Relaxed structures: Fm-3m Ar(110) on Pca21 ZrO2(100)

4 cells of Ar(110) on 3 of ZrO2(100), with [1-10] along [011]; the film is strained by +4.0% and −2.0% in the plane and −1.2% along its normal. The learned potential PET-MAD placed the film on the substrate, for up to three pairs of terminations. DFT then relaxed up to 6 Å on each side of the interface, with the rest of the substrate held and the rest of the film rigid, and the same atoms of each slab alone.

The interface (Ar40O84Zr42), relaxed in r2SCAN+rVV10:
166
Lattice="5.0641 5.0854 0 -10.1283 5.0854 0 0 0 51.2" pbc="T T F"
O -5.038 3.837 6.682
O 0.026 3.836 6.682
O -5.038 8.922 6.682
O -7.619 6.23 6.864
O -2.555 6.23 6.864
O 2.509 6.23 6.864
Zr -3.848 2.555 7.631
Zr 1.216 2.555 7.631
Zr -3.848 7.64 7.631
Zr -6.298 5.036 7.788
Zr -1.233 5.036 7.788
Zr 3.831 5.036 7.788
O -2.325 3.485 8.487
O 2.74 3.485 8.487
O -2.325 8.57 8.487
O 0.097 1.267 8.743
O -4.967 6.352 8.743
O 0.097 6.352 8.743
O -4.953 3.8 9.28
O 0.111 3.8 9.28
O -4.953 8.885 9.28
O -7.363 5.948 9.609
O -2.299 5.948 9.609
O 2.765 5.948 9.609
Zr -1.213 2.543 10.228
Zr -6.277 7.628 10.228
Zr -1.213 7.629 10.228
Zr -8.939 5.065 10.516
Zr -3.875 5.065 10.516
Zr 1.19 5.065 10.516
O -2.859 3.311 11.111
O 2.206 3.311 11.111
O -2.859 8.397 11.111
O -0.178 1.264 11.53
O -5.242 6.349 11.53
O -0.178 6.349 11.53
O -5.248 3.803 11.851
O -0.184 3.803 11.851
O -5.248 8.888 11.851
O -7.954 5.795 12.322
O -2.889 5.795 12.322
O 2.175 5.795 12.322
Zr -3.885 2.551 12.858
Zr 1.179 2.551 12.858
Zr -3.885 7.636 12.858
Zr -6.244 5.094 13.183
Zr -1.179 5.094 13.183
Zr 3.885 5.094 13.183
O -2.175 3.252 13.719
O 2.889 3.252 13.719
O -2.175 8.337 13.719
O 0.195 1.272 14.246
O -4.869 6.357 14.246
O 0.195 6.357 14.246
O -4.869 3.814 14.431
O 0.195 3.814 14.431
O -4.869 8.9 14.431
O -7.239 5.795 14.958
O -2.175 5.795 14.958
O 2.889 5.795 14.958
Zr -1.179 2.551 15.494
Zr -6.244 7.636 15.494
Zr -1.179 7.636 15.494
Zr -8.949 5.094 15.819
Zr -3.885 5.094 15.819
Zr 1.179 5.094 15.819
O -2.889 3.252 16.355
O 2.175 3.252 16.355
O -2.889 8.337 16.355
O -0.195 1.272 16.882
O -5.259 6.357 16.882
O -0.195 6.357 16.882
O -5.259 3.814 17.067
O -0.195 3.814 17.067
O -5.259 8.9 17.067
O -7.954 5.795 17.594
O -2.889 5.795 17.594
O 2.175 5.795 17.594
Zr -3.885 2.551 18.13
Zr 1.179 2.551 18.13
Zr -3.885 7.636 18.13
Zr -6.244 5.094 18.454
Zr -1.179 5.094 18.454
Zr 3.885 5.094 18.454
O -2.175 3.252 18.991
O 2.889 3.252 18.991
O -2.175 8.337 18.991
O 0.187 1.263 19.466
O -4.876 6.348 19.466
O 0.187 6.348 19.467
O -4.89 3.812 19.793
O 0.173 3.813 19.792
O -4.89 8.897 19.788
O -7.266 5.851 20.205
O -2.202 5.85 20.21
O 2.861 5.852 20.208
Zr -1.195 2.524 20.801
Zr -6.258 7.609 20.8
Zr -1.194 7.609 20.801
Zr -8.918 5.091 21.09
Zr -3.852 5.089 21.094
Zr 1.21 5.091 21.094
O -2.774 3.399 21.704
O 2.289 3.401 21.7
O -2.774 8.484 21.699
O -0.106 1.272 22.04
O -5.17 6.354 22.038
O -0.107 6.358 22.044
O -5.157 3.829 22.596
O -0.095 3.828 22.59
O -5.163 8.913 22.576
O -7.797 6.034 22.825
O -2.739 6.028 22.845
O 2.328 6.029 22.837
Zr -3.831 2.497 23.54
Zr 1.233 2.497 23.533
Zr -3.835 7.589 23.53
Zr -6.282 5.116 23.703
Zr -1.216 5.108 23.709
Zr 3.848 5.106 23.701
O 2.565 3.677 24.447
O -2.521 8.786 24.443
O -2.497 3.675 24.454
O -0.01 1.292 24.638
O -5.108 6.42 24.634
O -0.015 6.385 24.644
Ar -5.216 3.93 26.92
Ar -2.627 6.404 26.946
Ar 0.178 3.639 27.228
Ar 2.71 6.156 27.207
Ar -8.807 4.97 27.735
Ar -6.297 7.539 27.791
Ar -2.705 3.942 29.58
Ar -0.175 6.508 29.578
Ar -6.181 4.849 30.499
Ar -3.639 7.383 30.501
Ar 0.011 1.856 30.69
Ar 2.527 4.42 30.712
Ar -2.425 3.475 33.095
Ar -8.756 4.746 33.095
Ar 0.107 6.018 33.095
Ar -6.223 7.289 33.095
Ar 0.74 2.839 34.904
Ar -5.591 4.11 34.904
Ar 3.272 5.382 34.904
Ar -3.058 6.653 34.904
Ar -2.425 3.475 36.713
Ar -8.756 4.746 36.713
Ar 0.107 6.018 36.713
Ar -6.223 7.289 36.713
Ar 0.74 2.839 38.522
Ar -5.591 4.11 38.522
Ar 3.272 5.382 38.522
Ar -3.058 6.653 38.522
Ar -2.425 3.48 40.458
Ar -8.755 4.752 40.458
Ar 0.107 6.023 40.458
Ar -6.223 7.294 40.458
Ar 0.733 2.848 42.383
Ar -5.597 4.119 42.383
Ar 3.265 5.391 42.383
Ar -3.065 6.662 42.383
Ar -2.423 3.491 44.231
Ar -8.753 4.762 44.231
Ar 0.109 6.034 44.231
Ar -6.221 7.305 44.231

The strained slab of Fm-3m Ar(110) alone (Ar40), relaxed in r2SCAN+rVV10:
40
Lattice="5.0641 5.0854 0 -10.1283 5.0854 0 0 0 30.72" pbc="T T F"
Ar -5.295 4.093 6.695
Ar -2.688 6.564 6.666
Ar 0.118 3.744 6.876
Ar 2.799 6.138 7.153
Ar -8.791 5.144 7.703
Ar -6.225 7.652 7.7
Ar -2.667 4.018 9.353
Ar -0.14 6.569 9.372
Ar -6.121 4.916 10.245
Ar -3.579 7.447 10.264
Ar -0.228 1.711 10.502
Ar 2.309 4.244 10.476
Ar -2.322 3.563 12.918
Ar -8.652 4.834 12.918
Ar 0.21 6.105 12.918
Ar -6.12 7.377 12.918
Ar 0.843 2.927 14.727
Ar -5.487 4.198 14.727
Ar 3.375 5.47 14.727
Ar -2.955 6.741 14.727
Ar -2.322 3.563 16.536
Ar -8.652 4.834 16.536
Ar 0.21 6.105 16.536
Ar -6.12 7.377 16.536
Ar 0.843 2.927 18.345
Ar -5.487 4.198 18.345
Ar 3.375 5.47 18.345
Ar -2.955 6.741 18.345
Ar -2.322 3.568 20.281
Ar -8.652 4.839 20.281
Ar 0.211 6.111 20.281
Ar -6.12 7.382 20.281
Ar 0.836 2.936 22.206
Ar -5.494 4.207 22.206
Ar 3.368 5.479 22.206
Ar -2.962 6.75 22.206
Ar -2.32 3.579 24.054
Ar -8.65 4.85 24.054
Ar 0.212 6.122 24.054
Ar -6.118 7.393 24.054
